Relaxed crystal structures

Gd3TiO6 (I-4m2), relaxed in r2SCAN+U:
{"group": "I-4m2", "cell": {"a": 7.835, "c": 8.997}, "sites": [["Gd", "4e", 0, 0, 0.1861], ["Gd", "8g", 0.2813, 0.2813, 0], ["Ti", "2c", 0, 0.5, 0.25], ["Ti", "2d", 0, 0.5, 0.75], ["O", "8i", 0.2369, 0, 0.0167], ["O", "8i", 0.263, 0, 0.6768], ["O", "8i", 0.281, 0, 0.3335]]}

Gd3TiO6 (Ia-3), relaxed in r2SCAN+U:
{"group": "Ia-3", "cell": {"a": 10.504}, "sites": [["Gd", "24d", -0.0335, 0, 0.25], ["Ti", "8b", 0.25, 0.25, 0.25], ["O", "48e", 0.3828, 0.1587, 0.3744]]}

Gd3TiO6 (P21/c), relaxed in r2SCAN+U:
{"group": "P2_1/n", "cell": {"a": 5.581, "b": 5.853, "c": 8.158, "beta": 91.39}, "sites": [["Gd", "4e", 0.9792, 0.0629, 0.2511], ["Ti", "2b", 0.5, 0, 0], ["Gd", "2c", 0, 0.5, 0], ["O", "4e", 0.1398, 0.4368, 0.2644], ["O", "4e", 0.678, 0.299, 0.0764], ["O", "4e", 0.7051, 0.3222, 0.4344]]}

Gd3TiO6 (Cmc21), relaxed in r2SCAN+U:
{"group": "Cmc2_1", "cell": {"a": 8.981, "b": 11.228, "c": 5.576}, "sites": [["Gd", "8b", 0.1928, 0.1041, 0], ["Gd", "4a", 0, 0.3972, 0.0448], ["Ti", "4a", 0, 0.1901, 0.4726], ["O", "8b", 0.3403, 0.0161, 0.2715], ["O", "8b", 0.1551, 0.2625, 0.2849], ["O", "4a", 0, 0.0342, 0.2864], ["O", "4a", 0, 0.2162, 0.8107]]}

Gd3TiO6 (R3), relaxed in r2SCAN+U:
{"group": "R3", "cell": {"a": 5.753, "c": 14.545}, "sites": [["Ti", "3a", 0, 0, 0.155], ["Gd", "3a", 0, 0, 0.3709], ["Gd", "3a", 0, 0, 0.6458], ["Gd", "3a", 0, 0, 0.8693], ["O", "9b", 0.2719, -0.0166, 0.2484], ["O", "9b", 0.6768, -0.038, 0.7559]]}

Gd3TiO6 (P1), relaxed in r2SCAN+U:
{"group": "P1", "cell": {"a": 7.045, "b": 7.085, "c": 8.603, "alpha": 90.07, "beta": 103.05, "gamma": 75.42}, "sites": [["Gd", "1a", 0.27, 0.183, 0.49], ["Gd", "1a", 0.2675, 0.6901, 0.4891], ["Gd", "1a", 0.7368, 0.8192, 0.509], ["Gd", "1a", 0.7485, 0.3155, 0.512], ["Gd", "1a", 0.3736, 0.156, 0.1316], ["Gd", "1a", 0.3718, 0.6638, 0.1311], ["Gd", "1a", 0.6474, 0.8378, 0.8711], ["Gd", "1a", 0.6564, 0.3425, 0.883], ["Ti", "1a", 0.9548, 0.0115, 0.1658], ["Ti", "1a", 0.9274, 0.5218, 0.2453], ["Ti", "1a", 0.0578, 0.9889, 0.8274], ["Gd", "1a", 0.1006, 0.4807, 0.7833], ["O", "1a", 0.2423, 0.9411, 0.2712], ["O", "1a", 0.2148, 0.4506, 0.2739], ["O", "1a", 0.7666, 0.068, 0.7323], ["O", "1a", 0.7656, 0.5542, 0.729], ["O", "1a", 0.6736, 0.0774, 0.049], ["O", "1a", 0.6899, 0.5869, 0.062], ["O", "1a", 0.3447, 0.9142, 0.9475], ["O", "1a", 0.3694, 0.4119, 0.9801], ["O", "1a", 0.5652, 0.1193, 0.3864], ["O", "1a", 0.5713, 0.6031, 0.3808], ["O", "1a", 0.4454, 0.8912, 0.6149], ["O", "1a", 0.3939, 0.4063, 0.6467], ["O", "1a", 0.9281, 0.7874, 0.3174], ["O", "1a", 0.9298, 0.2536, 0.3184], ["O", "1a", 0.0795, 0.1878, 0.6762], ["O", "1a", 0.0714, 0.7828, 0.6718], ["O", "1a", 0.0165, 0.1983, -0.0137], ["O", "1a", 0.0151, 0.7972, -0.0191]]}
